Relaxed point defects in MnNLu (P4/nmm)

Each is one defect in a periodic cell, named by the atoms that it adds and removes. Nearby atoms may have rearranged, and its site needn't be the most stable one. Unless it was free, the lattice is the bulk crystal's, which may come from another functional.

One N vacancy (Lu32Mn32N31, net moment 1.1 μB), relaxed in r2SCAN:
95
Lattice="6.6624 6.6624 0 -6.6624 6.6624 0 0 0 15.0642" pbc="T T T"
Mn -0.845 2.511 0.751
Mn 2.511 2.511 0.751
Mn -4.152 5.817 0.751
Mn -0.831 5.831 0.756
Mn 2.497 5.831 0.756
Mn 5.817 5.817 0.751
Mn -0.831 9.159 0.756
Mn 2.497 9.159 0.756
Mn 0.833 0.833 1.921
Mn 0.833 4.139 1.994
Mn -2.498 4.164 1.975
Mn 4.164 4.164 1.975
Mn -2.524 7.495 1.994
Mn 0.833 7.495 1.987
Mn 4.189 7.495 1.994
Mn 0.833 10.852 1.994
Lu -0.882 2.547 4.025
Lu 2.547 2.547 4.025
N 0.833 4.148 4.005
N -2.498 4.164 4.008
N 4.164 4.164 4.008
Lu -4.115 5.781 4.025
Lu -0.824 5.839 4.032
Lu 2.489 5.839 4.032
Lu 5.781 5.781 4.025
N -2.514 7.495 4.005
N 0.833 7.495 3.998
N 4.18 7.495 4.005
Lu -0.824 9.152 4.032
Lu 2.489 9.152 4.032
N 0.833 10.842 4.005
N -0.825 2.491 6.326
N 2.491 2.491 6.326
N -4.171 5.837 6.326
N -0.834 5.829 6.336
N 2.499 5.829 6.336
N 5.837 5.837 6.326
N -0.834 9.162 6.336
N 2.499 9.162 6.336
Lu -2.498 4.164 6.376
Lu 0.833 4.161 6.361
Lu 4.164 4.164 6.376
Lu -2.501 7.495 6.361
Lu 0.833 7.495 6.366
Lu 4.167 7.495 6.361
Lu 0.833 10.829 6.361
Lu 0.833 0.833 6.461
N 0.833 0.833 8.715
Lu -0.841 2.507 8.714
Lu 2.507 2.507 8.714
N -2.498 4.164 8.728
N 0.833 4.163 8.731
N 4.164 4.164 8.728
Lu -4.156 5.821 8.714
Lu -0.831 5.831 8.699
Lu 2.497 5.831 8.699
Lu 5.821 5.821 8.714
N -2.5 7.495 8.731
N 0.833 7.495 8.728
N 4.165 7.495 8.731
Lu -0.831 9.159 8.699
Lu 2.497 9.159 8.699
N 0.833 10.828 8.731
Lu 0.833 0.833 11.036
Lu -2.498 4.164 11.035
Lu 0.833 4.166 11.03
Lu 4.164 4.164 11.035
Lu -2.496 7.495 11.03
Lu 0.833 7.495 11.029
Lu 4.162 7.495 11.03
Lu 0.833 10.824 11.03
N -0.833 2.498 11.062
N 2.498 2.498 11.062
N -4.164 5.83 11.062
N -0.832 5.83 11.066
N 2.498 5.83 11.066
N 5.83 5.83 11.062
N -0.832 9.161 11.066
N 2.498 9.161 11.066
Mn -0.833 2.499 13.074
Mn 2.499 2.499 13.074
Mn -4.164 5.829 13.074
Mn -0.833 5.829 13.076
Mn 2.499 5.829 13.076
Mn 5.829 5.829 13.074
Mn -0.833 9.161 13.076
Mn 2.499 9.161 13.076
Mn 0.833 0.833 14.292
Mn -2.498 4.164 14.306
Mn 0.833 4.167 14.309
Mn 4.164 4.164 14.306
Mn -2.495 7.495 14.309
Mn 0.833 7.495 14.306
Mn 4.161 7.495 14.309
Mn 0.833 10.823 14.309
